Relaxed structures from a DFT study of interstitial H near the interface of SiO2 on the polar faces of GaN

They can include metastable forms and reference structures, such as a clean host or a free molecule. Learned potentials proposed many of the starting structures, and made any amorphous part.

A periodic cell (Ga79H7N75O73Si33, charge +1), relaxed in r2SCAN:
267
Lattice="11.4786 0 0 -0.4415 11.4701 0 0.483 -0.349 25.1699" pbc="T T T"
N 2.31 8.854 0.432
N 8.463 7.201 0.503
N 4.59 11.119 0.593
N 9.383 4.19 0.696
N 6.249 4.89 0.742
N 3.225 5.743 0.712
N 0.121 6.486 0.708
N 5.412 8.017 0.677
N 1.889 0.468 0.841
N 1.014 3.479 0.84
N 10.723 9.559 0.81
N 10.322 1.207 0.891
N 7.197 1.941 0.886
N 7.728 10.36 0.853
N 4.11 2.731 0.961
Ga 10.255 7.734 1.241
Ga 4.076 9.353 1.207
Ga 6.752 0.13 1.345
Ga 3.718 0.892 1.333
Ga 8.015 5.435 1.259
Ga 1.882 7.07 1.254
Ga 7.2 8.541 1.294
Ga 1.04 10.094 1.304
Ga 8.978 2.441 1.421
Ga 2.765 4.007 1.428
Ga 11.125 4.747 1.35
Ga 4.998 6.209 1.362
Ga 9.485 10.902 1.441
Ga 0.571 1.716 1.486
Ga 5.877 3.197 1.518
N 1.899 7.052 3.245
N 10.25 7.777 3.238
N 4.099 9.323 3.221
N 6.756 0.13 3.328
N 3.679 0.896 3.325
N 11.146 4.727 3.313
N 8.057 5.499 3.256
N 4.987 6.262 3.311
N 7.196 8.537 3.264
N 1.029 10.072 3.274
N 0.587 1.686 3.412
N 8.949 2.442 3.38
N 5.865 3.196 3.436
N 2.766 3.984 3.365
N 9.458 10.859 3.385
Ga 7.686 10.334 3.789
Ga 3.214 5.775 3.942
Ga 0.123 6.523 3.896
Ga 8.51 7.258 3.928
Ga 5.414 8.049 3.912
Ga 2.353 8.818 3.924
Ga 10.757 9.532 3.924
Ga 4.54 11.09 3.946
Ga 1.911 0.38 3.954
Ga 10.294 1.188 4
Ga 7.189 1.911 3.999
Ga 4.079 2.686 3.997
Ga 1 3.482 3.989
Ga 9.376 4.245 3.954
Ga 6.313 5.002 3.976
H 6.577 10.012 5.506
N 1.879 0.375 5.913
N 7.166 1.944 5.942
N 0.986 3.455 5.924
N 9.372 4.237 5.909
N 6.297 5.011 5.928
N 3.221 5.761 5.893
N 0.126 6.52 5.873
N 8.514 7.253 5.901
N 5.433 8.057 5.902
N 2.346 8.829 5.893
N 10.723 9.547 5.887
N 7.496 10.284 5.885
N 4.549 11.095 5.928
N 10.257 1.149 5.953
N 4.067 2.691 5.951
Ga 8.932 2.46 6.544
Ga 11.146 4.729 6.534
Ga 1.902 7.035 6.508
Ga 10.274 7.772 6.545
Ga 6.688 0.243 6.65
Ga 3.63 0.895 6.559
Ga 0.587 1.671 6.566
Ga 5.837 3.238 6.562
Ga 2.738 3.991 6.56
Ga 8.053 5.481 6.6
Ga 4.967 6.267 6.578
Ga 4.102 9.312 6.59
Ga 1.012 10.076 6.578
Ga 9.473 10.831 6.554
Ga 7.196 8.415 6.656
N 1.921 7.04 8.434
N 3.629 0.894 8.51
N 0.588 1.657 8.518
N 8.907 2.447 8.468
N 5.832 3.224 8.508
N 2.705 4.002 8.499
N 11.132 4.708 8.475
N 4.978 6.268 8.541
N 10.251 7.788 8.494
N 9.399 10.797 8.471
N 6.746 0.143 8.562
N 8.024 5.499 8.562
N 7.188 8.537 8.574
N 4.118 9.311 8.556
N 0.997 10.084 8.553
Ga 10.251 1.169 9.024
Ga 0.154 6.511 9.01
Ga 4.036 2.722 9.077
Ga 9.368 4.213 9.142
Ga 1.892 0.391 9.241
Ga 7.154 1.962 9.167
Ga 0.963 3.45 9.195
Ga 3.201 5.763 9.189
Ga 8.514 7.261 9.234
Ga 5.435 8.016 9.24
Ga 2.322 8.787 9.156
Ga 10.734 9.527 9.221
Ga 7.653 10.332 9.191
Ga 4.518 11.125 9.16
Ga 6.252 4.979 9.255
N 10.218 1.168 10.895
N 0.216 6.514 10.871
N 3.977 2.753 10.957
N 7.115 1.955 11.102
N 9.348 4.197 11.076
N 3.215 5.758 11.109
N 2.362 8.793 11.099
N 7.729 10.359 11.126
N 4.521 11.145 11.133
N 0.887 3.418 11.214
N 8.501 7.259 11.196
N 5.47 8.047 11.246
N 1.918 0.401 11.287
N 6.205 4.95 11.261
N 10.777 9.479 11.252
Ga 4.112 9.335 11.52
Ga 11.097 4.835 11.616
Ga 6.789 0.156 11.723
Ga 0.418 1.561 11.722
Ga 8.915 2.41 11.683
Ga 10.344 7.581 11.696
Ga 9.527 10.899 11.7
Ga 3.736 1.047 11.767
Ga 5.705 3.116 11.751
Ga 2.705 3.991 11.805
Ga 8.006 5.437 11.787
Ga 1.883 6.992 11.799
Ga 7.261 8.608 11.908
Ga 1.085 10.03 11.928
Ga 4.901 6.257 11.976
O 10.62 6.042 13.058
O 10.965 0.332 13.187
O 4.875 2.038 13.216
H 2.716 3.929 13.328
H 1.663 6.93 13.306
O 8.938 1.983 13.441
O 6.65 -0.17 13.459
O 8.177 5.293 13.571
O 7.408 8.931 13.695
O 1.474 9.779 13.667
O 4.804 6.365 13.795
Si 9.829 0.926 14.268
Si 9.6 5.574 14.255
Si 7.08 10.35 14.421
O 8.512 11.109 14.747
Si 4.962 2.427 14.824
O 6.062 3.639 14.866
O 3.171 8.082 14.89
Si 2.396 9.502 14.948
O 10.144 4.24 14.956
O 3.561 10.646 14.953
Si 3.934 6.674 15.126
O 3.512 2.916 15.339
O 2.818 5.489 15.324
O 9.627 6.828 15.276
O 10.589 1.677 15.476
O 5.443 1.202 15.747
O 0.985 3.504 15.68
O 6.11 10.239 15.727
Si 10.899 3.206 15.941
Si 2.494 4.026 15.939
O 7.373 5.849 16.029
Si 4.744 11.083 15.984
Si 6.78 4.321 16.16
O 1.55 9.574 16.309
Si 8.523 6.951 16.441
O 4.788 6.796 16.536
O 7.907 3.301 16.7
O 8.197 8.531 16.652
O 10.511 9.879 16.853
O 5.62 4.449 17.291
O 10.353 3.36 17.474
O 2.622 4.112 17.523
Si 0.502 9.597 17.512
Si 9.033 9.656 17.488
O 4.225 10.81 17.489
O 8.121 10.981 17.677
Si 5.272 5.941 17.853
O 9.121 6.477 17.867
Si 8.82 3.21 18.047
O 0.53 8.167 18.297
O 0.916 10.795 18.542
O 6.604 6.436 18.681
O 8.577 1.825 18.825
Si 2.75 4.871 18.925
O 4.064 5.827 18.914
Si 4.88 -0.172 19.02
Si 8.015 0.322 18.987
O 9.386 9.201 19.011
O 6.424 0.278 19.135
O 8.355 4.369 19.09
Si 8.137 5.977 19.059
O 1.46 5.805 19.21
O 3.994 1.163 19.285
Si 0.995 7.306 19.591
O 2.914 3.666 19.969
O 4.035 10.051 20.003
Si 1.199 -0.133 20.069
O 2.269 8.055 20.245
O 1.643 1.41 20.285
Si 3.126 2.105 20.289
O 8.152 11.086 20.336
Si 9.434 10.11 20.36
O 8.598 6.629 20.456
O 10.702 11.101 20.499
O 11.235 7.149 20.648
Si 2.878 9.385 20.935
O 1.695 10.481 21.066
Si 9.772 7.373 21.288
O 9.47 8.957 21.482
O 3.952 2.194 21.677
O 5.367 0.044 22.31
O 3.261 8.943 22.464
Si 4.84 1.476 22.795
O 9.674 6.754 22.814
O 5.745 8.954 23.393
O 4.927 4.47 23.501
O 11.071 4.583 23.536
O 1.135 7.643 23.5
O 6.053 2.235 23.574
O 9.771 2.227 23.613
O 8.371 4.426 23.634
O 2.331 5.031 23.56
O 6.977 6.556 23.644
O 1.131 1.19 23.718
O 7.788 -0.251 23.819
O 4.276 6.91 23.792
O 8.324 8.626 23.845
Si 2.301 8.699 23.764
Ga 5.6 10.693 23.752
O 9.918 10.651 23.836
O 3.717 1.012 23.947
Ga 0.768 5.896 23.908
Si 8.535 7.036 23.926
O 1.637 10.191 23.877
Si 9.797 3.768 24.037
Ga 6.611 4.004 23.952
Ga 10.864 0.899 24.076
Si 3.78 5.38 24.08
Si 5.739 7.553 24.07
Si 2.318 0.273 24.244
Si 8.45 10.163 24.24
H 7.648 1.57 25.029
H 1.509 3.08 24.986
H 11.165 9.317 24.961
H 4.677 2.409 25.115

A periodic cell (Ga79H7N75O73Si33, charge +1), relaxed in r2SCAN:
267
Lattice="11.4786 0 0 -0.4415 11.4701 0 0.483 -0.349 25.1699" pbc="T T T"
N 2.283 8.859 0.424
N 8.444 7.212 0.509
N 4.579 11.124 0.594
N 9.366 4.194 0.699
N 6.236 4.896 0.742
N 3.208 5.75 0.712
N 0.101 6.492 0.708
N 5.399 8.021 0.676
N 1.861 0.469 0.832
N 0.995 3.48 0.842
N 10.693 9.57 0.824
N 7.712 10.361 0.841
N 10.298 1.198 0.899
N 7.184 1.943 0.888
N 4.097 2.75 0.948
Ga 10.236 7.742 1.246
Ga 4.052 9.35 1.179
Ga 6.755 0.128 1.346
Ga 3.691 0.911 1.276
Ga 8.001 5.444 1.261
Ga 1.861 7.073 1.252
Ga 7.184 8.556 1.316
Ga 1.011 10.098 1.303
Ga 8.966 2.444 1.428
Ga 2.745 4.015 1.425
Ga 11.108 4.751 1.351
Ga 4.983 6.215 1.361
Ga 0.546 1.716 1.488
Ga 5.868 3.202 1.515
Ga 9.443 10.9 1.486
N 1.881 7.054 3.244
N 10.234 7.783 3.242
N 4.067 9.322 3.199
N 6.734 0.135 3.329
N 3.636 0.928 3.29
N 11.134 4.73 3.314
N 8.046 5.506 3.256
N 4.971 6.266 3.31
N 7.17 8.548 3.28
N 1.005 10.076 3.274
N 0.566 1.687 3.414
N 8.938 2.446 3.386
N 5.856 3.201 3.433
N 2.751 3.99 3.363
N 9.403 10.855 3.416
Ga 4.491 11.118 3.783
Ga 1.886 0.382 3.941
Ga 3.2 5.781 3.941
Ga 0.103 6.528 3.896
Ga 8.491 7.271 3.935
Ga 5.395 8.054 3.911
Ga 2.326 8.819 3.919
Ga 10.726 9.544 3.939
Ga 10.274 1.179 4.018
Ga 7.179 1.913 3.998
Ga 4.071 2.7 3.978
Ga 0.985 3.483 3.989
Ga 9.364 4.251 3.956
Ga 6.305 5.009 3.973
Ga 7.625 10.327 3.957
H 5.358 10.361 5.524
N 1.911 0.363 5.906
N 7.184 1.943 5.942
N 4.09 2.677 5.938
N 0.997 3.456 5.924
N 9.369 4.255 5.911
N 6.3 5.008 5.925
N 3.224 5.757 5.893
N 0.112 6.518 5.873
N 8.49 7.287 5.903
N 5.405 8.062 5.901
N 2.319 8.812 5.891
N 10.738 9.556 5.897
N 7.614 10.337 5.932
N 4.626 10.993 5.88
N 10.286 1.161 5.97
Ga 8.959 2.473 6.543
Ga 11.145 4.729 6.533
Ga 1.882 7.014 6.508
Ga 10.26 7.788 6.541
Ga 9.417 10.815 6.55
Ga 3.603 0.939 6.571
Ga 0.592 1.669 6.567
Ga 5.863 3.231 6.563
Ga 2.745 3.993 6.557
Ga 8.05 5.515 6.596
Ga 4.98 6.264 6.577
Ga 7.18 8.546 6.59
Ga 0.998 10.069 6.586
Ga 6.863 0.214 6.661
Ga 4.031 9.205 6.651
N 1.928 7.035 8.436
N 3.661 0.879 8.489
N 0.616 1.655 8.521
N 8.925 2.447 8.469
N 5.848 3.222 8.506
N 2.724 3.995 8.495
N 11.144 4.704 8.475
N 4.987 6.267 8.539
N 10.26 7.791 8.494
N 7.192 8.553 8.549
N 9.433 10.803 8.498
N 6.772 0.141 8.568
N 8.033 5.503 8.559
N 4.116 9.3 8.579
N 1.016 10.081 8.56
Ga 10.273 1.165 9.027
Ga 0.155 6.51 9.009
Ga 4.059 2.722 9.075
Ga 9.376 4.216 9.14
Ga 1.909 0.383 9.244
Ga 7.173 1.962 9.17
Ga 0.978 3.449 9.196
Ga 3.213 5.761 9.188
Ga 8.512 7.276 9.212
Ga 5.463 8.011 9.239
Ga 2.317 8.776 9.18
Ga 10.743 9.533 9.224
Ga 7.687 10.326 9.201
Ga 4.551 11.115 9.155
Ga 6.265 4.981 9.252
N 10.235 1.176 10.9
N 0.226 6.515 10.871
N 3.99 2.744 10.951
N 7.128 1.954 11.104
N 9.359 4.199 11.074
N 3.226 5.755 11.107
N 2.373 8.787 11.117
N 7.745 10.358 11.137
N 4.537 11.141 11.124
N 0.901 3.42 11.214
N 8.509 7.263 11.184
N 5.485 8.044 11.245
N 1.936 0.399 11.288
N 6.216 4.947 11.257
N 10.791 9.478 11.259
Ga 4.127 9.331 11.519
Ga 11.108 4.836 11.615
Ga 6.806 0.154 11.725
Ga 0.434 1.563 11.724
Ga 8.93 2.412 11.685
Ga 5.719 3.115 11.749
Ga 10.35 7.582 11.689
Ga 9.543 10.902 11.701
Ga 3.754 1.042 11.769
Ga 2.719 3.988 11.801
Ga 8.017 5.442 11.779
Ga 1.892 6.983 11.806
Ga 7.274 8.607 11.912
Ga 1.093 10.028 11.938
Ga 4.914 6.255 11.973
O 10.626 6.042 13.056
O 10.978 0.333 13.192
O 4.88 2.035 13.214
H 2.741 3.921 13.324
H 1.672 6.909 13.311
O 8.943 1.978 13.441
O 6.647 -0.178 13.459
O 8.182 5.299 13.565
O 7.406 8.924 13.701
O 1.475 9.78 13.678
O 4.814 6.356 13.791
Si 9.836 0.923 14.268
Si 9.604 5.574 14.251
Si 7.082 10.347 14.423
O 8.516 11.106 14.742
Si 4.966 2.425 14.824
O 6.068 3.635 14.864
O 10.145 4.236 14.95
O 3.186 8.081 14.877
Si 2.403 9.496 14.953
O 3.562 10.646 14.962
Si 3.944 6.671 15.121
O 3.517 2.916 15.339
O 2.825 5.489 15.321
O 9.635 6.824 15.277
O 10.592 1.676 15.478
O 5.446 1.201 15.749
O 0.987 3.505 15.672
O 6.114 10.241 15.731
Si 10.902 3.206 15.938
Si 2.497 4.027 15.935
O 7.381 5.843 16.028
Si 4.748 11.082 15.99
Si 6.785 4.317 16.159
O 1.559 9.549 16.315
Si 8.529 6.947 16.441
O 4.796 6.796 16.531
O 7.91 3.296 16.7
O 8.201 8.527 16.651
O 10.517 9.871 16.853
O 5.623 4.447 17.287
O 10.357 3.362 17.471
O 2.617 4.115 17.52
Si 0.507 9.586 17.514
Si 9.037 9.651 17.488
O 4.231 10.809 17.495
O 8.128 10.978 17.676
Si 5.277 5.94 17.849
O 9.126 6.474 17.868
Si 8.826 3.207 18.046
O 0.527 8.161 18.305
O 0.925 10.789 18.536
O 6.609 6.433 18.679
O 8.585 1.822 18.823
Si 2.755 4.872 18.923
O 4.067 5.829 18.908
Si 4.888 -0.176 19.027
Si 8.023 0.319 18.987
O 9.388 9.194 19.01
O 6.432 0.274 19.138
O 8.359 4.365 19.089
Si 8.141 5.974 19.06
O 1.466 5.803 19.219
O 4.002 1.158 19.297
Si 0.995 7.302 19.601
O 2.926 3.665 19.963
O 4.044 10.044 20.008
Si 1.203 -0.131 20.059
O 1.638 1.415 20.267
Si 3.123 2.104 20.288
O 2.265 8.059 20.252
O 8.159 11.082 20.335
Si 9.44 10.103 20.359
O 8.6 6.624 20.459
O 10.708 11.095 20.491
O 11.236 7.137 20.657
Si 2.879 9.389 20.939
O 1.705 10.496 21.062
Si 9.772 7.367 21.295
O 9.477 8.952 21.481
O 3.928 2.192 21.688
O 5.35 0.047 22.312
O 3.246 8.95 22.473
Si 4.821 1.474 22.802
O 9.666 6.753 22.823
O 5.731 8.956 23.393
O 4.91 4.469 23.505
O 11.058 4.576 23.538
O 1.113 7.642 23.492
O 6.03 2.236 23.583
O 9.751 2.223 23.623
O 8.356 4.422 23.631
O 2.315 5.038 23.56
O 6.968 6.556 23.645
O 1.107 1.199 23.714
Ga 5.598 10.696 23.747
O 7.782 -0.246 23.812
O 4.268 6.911 23.79
O 8.309 8.631 23.83
Si 2.271 8.704 23.76
O 9.909 10.648 23.823
Ga 0.747 5.897 23.907
Si 8.524 7.044 23.93
O 1.6 10.192 23.867
O 3.696 1.001 23.955
Si 9.78 3.766 24.04
Ga 6.596 4.009 23.952
Ga 10.843 0.894 24.085
Si 3.765 5.385 24.079
Si 5.731 7.555 24.069
Si 2.287 0.272 24.236
Si 8.442 10.164 24.235
H 7.641 1.572 25.031
H 1.488 3.08 24.987
H 11.12 9.343 24.976
H 4.677 2.45 25.103

A periodic cell (Ga79H7N75O73Si33, charge -1), relaxed in r2SCAN:
267
Lattice="11.4786 0 0 -0.4415 11.4701 0 0.483 -0.349 25.1699" pbc="T T T"
N 2.271 8.856 0.404
N 8.467 7.202 0.482
N 4.587 11.129 0.568
N 9.383 4.195 0.699
N 6.24 4.908 0.749
N 3.224 5.75 0.724
N 0.113 6.492 0.716
N 5.408 8.031 0.654
N 10.69 9.581 0.832
N 7.713 10.374 0.808
N 1.893 0.47 0.851
N 10.309 1.191 0.917
N 7.199 1.967 0.859
N 1.011 3.476 0.862
N 4.108 2.725 0.977
Ga 4.048 9.359 1.18
Ga 6.756 0.151 1.344
Ga 8.012 5.446 1.271
Ga 1.875 7.073 1.27
Ga 10.247 7.747 1.258
Ga 7.203 8.557 1.292
Ga 1.013 10.1 1.325
Ga 3.727 0.879 1.384
Ga 8.974 2.444 1.442
Ga 11.122 4.75 1.371
Ga 4.998 6.245 1.395
Ga 0.561 1.707 1.514
Ga 5.877 3.208 1.53
Ga 2.767 4.008 1.451
Ga 9.422 10.894 1.524
N 3.997 9.313 3.123
N 10.262 7.775 3.246
N 7.244 8.496 3.202
N 6.761 0.216 3.27
N 11.146 4.727 3.326
N 8.061 5.489 3.258
N 4.991 6.318 3.333
N 1.885 7.04 3.251
N 0.985 10.082 3.284
N 3.698 0.872 3.356
N 0.579 1.677 3.433
N 8.96 2.454 3.391
N 5.859 3.228 3.442
N 2.77 3.987 3.382
N 9.365 10.843 3.44
Ga 0.119 6.525 3.909
Ga 8.512 7.259 3.918
Ga 2.322 8.822 3.907
Ga 1.923 0.377 3.971
Ga 10.272 1.159 4.029
Ga 7.187 1.933 3.996
Ga 4.086 2.67 4.007
Ga 1 3.477 4.001
Ga 9.375 4.246 3.968
Ga 6.3 5.037 3.985
Ga 3.232 5.792 3.952
Ga 5.433 8.186 3.953
Ga 10.706 9.554 3.95
Ga 7.515 10.298 3.992
Ga 4.617 11.007 3.98
H 5.819 9.787 4.593
N 1.881 0.386 5.931
N 7.168 1.912 5.944
N 0.988 3.464 5.936
N 9.364 4.247 5.924
N 6.299 4.993 5.939
N 3.216 5.758 5.904
N 0.121 6.524 5.887
N 8.496 7.28 5.897
N 2.351 8.831 5.886
N 10.746 9.557 5.91
N 10.28 1.168 5.981
N 4.067 2.701 5.964
N 5.405 7.992 5.971
N 7.66 10.333 5.976
N 4.507 11.123 5.984
Ga 8.928 2.45 6.538
Ga 11.141 4.734 6.533
Ga 1.906 7.044 6.502
Ga 10.259 7.793 6.534
Ga 6.744 0.121 6.572
Ga 3.631 0.907 6.574
Ga 0.583 1.674 6.566
Ga 5.854 3.209 6.555
Ga 2.741 3.997 6.557
Ga 8.044 5.514 6.59
Ga 4.971 6.245 6.599
Ga 7.169 8.549 6.572
Ga 4.12 9.312 6.573
Ga 1.017 10.078 6.568
Ga 9.419 10.822 6.559
N 1.925 7.042 8.438
N 6.76 0.135 8.543
N 3.628 0.906 8.536
N 0.597 1.666 8.532
N 8.914 2.449 8.473
N 5.838 3.22 8.514
N 2.71 4.008 8.507
N 11.134 4.712 8.483
N 10.256 7.793 8.498
N 9.437 10.809 8.519
N 8.026 5.504 8.565
N 4.978 6.251 8.571
N 7.194 8.55 8.554
N 4.12 9.309 8.568
N 1.013 10.087 8.557
Ga 10.261 1.171 9.024
Ga 0.154 6.519 8.999
Ga 7.158 1.941 9.138
Ga 4.042 2.729 9.073
Ga 9.365 4.216 9.13
Ga 2.33 8.791 9.144
Ga 4.537 11.129 9.123
Ga 1.896 0.392 9.229
Ga 0.97 3.456 9.185
Ga 6.26 4.973 9.249
Ga 3.203 5.766 9.191
Ga 8.505 7.279 9.203
Ga 5.454 8.016 9.205
Ga 10.745 9.539 9.207
Ga 7.67 10.335 9.17
N 10.226 1.183 10.907
N 0.219 6.518 10.87
N 3.981 2.76 10.963
N 7.121 1.951 11.093
N 9.35 4.2 11.075
N 3.215 5.761 11.12
N 2.365 8.793 11.1
N 7.735 10.361 11.128
N 4.529 11.147 11.119
N 0.896 3.427 11.216
N 8.505 7.263 11.191
N 5.48 8.044 11.241
N 1.919 0.402 11.297
N 6.212 4.949 11.27
N 10.787 9.482 11.257
Ga 4.122 9.334 11.474
Ga 11.1 4.837 11.601
Ga 6.792 0.153 11.705
Ga 3.739 1.041 11.733
Ga 0.43 1.574 11.703
Ga 8.915 2.412 11.676
Ga 5.716 3.114 11.734
Ga 10.345 7.594 11.666
Ga 9.532 10.902 11.682
Ga 2.71 3.995 11.805
Ga 8.013 5.443 11.776
Ga 1.884 6.997 11.795
Ga 7.265 8.614 11.893
Ga 1.089 10.03 11.92
Ga 4.908 6.263 11.963
O 10.638 6.024 13.065
O 10.948 0.311 13.201
O 4.882 2.038 13.217
H 2.71 3.928 13.331
H 1.667 6.94 13.304
O 8.939 1.994 13.446
O 6.649 -0.154 13.453
O 8.183 5.291 13.569
O 7.399 8.937 13.692
O 1.463 9.769 13.67
O 4.795 6.367 13.795
Si 9.607 5.571 14.245
Si 9.819 0.922 14.263
Si 7.07 10.357 14.41
Si 4.962 2.421 14.813
O 8.491 11.121 14.772
O 6.06 3.636 14.875
O 3.166 8.082 14.92
Si 2.386 9.5 14.945
O 10.135 4.25 14.989
O 3.545 10.65 14.96
Si 3.929 6.671 15.123
O 3.513 2.911 15.338
O 2.81 5.488 15.332
O 9.622 6.831 15.267
O 10.581 1.673 15.479
O 0.98 3.496 15.693
O 6.096 10.235 15.718
O 5.435 1.201 15.755
Si 10.892 3.198 15.946
Si 2.493 4.019 15.932
O 7.366 5.845 16.03
Si 4.736 11.081 15.981
Si 6.78 4.315 16.161
O 1.535 9.577 16.305
Si 8.518 6.948 16.429
O 4.783 6.782 16.54
O 8.184 8.526 16.65
O 7.908 3.298 16.704
O 10.494 9.884 16.848
O 5.627 4.439 17.302
O 10.353 3.341 17.487
O 2.635 4.099 17.518
Si 0.487 9.604 17.505
Si 9.014 9.659 17.48
O 4.223 10.8 17.489
O 8.098 10.979 17.676
Si 5.27 5.931 17.854
O 9.118 6.47 17.855
Si 8.818 3.202 18.052
O 0.515 8.177 18.294
O 0.903 10.809 18.524
O 6.602 6.434 18.68
O 8.561 1.82 18.831
Si 2.745 4.863 18.918
O 4.065 5.812 18.919
Si 4.861 -0.175 19.02
Si 7.996 0.316 18.992
O 9.368 9.201 19
O 6.406 0.278 19.14
O 8.356 4.368 19.09
Si 8.137 5.977 19.054
O 1.455 5.806 19.173
O 3.975 1.165 19.264
Si 0.99 7.302 19.579
O 2.885 3.66 19.965
O 4.009 10.054 20.005
Si 1.184 -0.135 20.059
O 2.273 8.041 20.222
O 1.643 1.4 20.293
Si 3.123 2.101 20.291
O 8.132 11.071 20.333
O 8.599 6.638 20.441
Si 9.425 10.108 20.353
O 10.677 11.121 20.461
O 11.232 7.13 20.63
Si 2.858 9.371 20.941
O 1.654 10.446 21.044
Si 9.776 7.365 21.289
O 9.497 8.954 21.464
O 3.976 2.197 21.652
O 5.336 0.037 22.323
O 3.225 8.925 22.462
Si 4.837 1.48 22.803
O 9.664 6.744 22.799
O 5.735 8.951 23.36
O 4.908 4.454 23.515
O 11.06 4.596 23.531
O 1.091 7.656 23.48
O 6.061 2.24 23.553
O 9.791 2.23 23.613
O 8.363 4.406 23.628
O 2.325 5.054 23.566
O 6.981 6.561 23.627
O 1.12 1.203 23.742
O 7.791 -0.259 23.752
O 4.284 6.902 23.779
O 8.337 8.633 23.804
Si 2.258 8.709 23.775
Ga 5.601 10.689 23.764
O 9.918 10.659 23.793
O 3.692 1.058 23.937
Ga 0.756 5.906 23.932
Si 8.535 7.045 23.925
O 1.635 10.22 23.854
Si 9.795 3.769 24.048
Ga 6.6 4.011 23.978
Ga 10.857 0.892 24.12
Si 3.777 5.384 24.1
Si 5.74 7.558 24.062
Si 8.452 10.171 24.218
Si 2.314 0.292 24.265
H 7.66 1.615 25.003
H 1.504 3.07 25.008
H 11.107 9.36 24.986
H 4.658 2.389 25.132
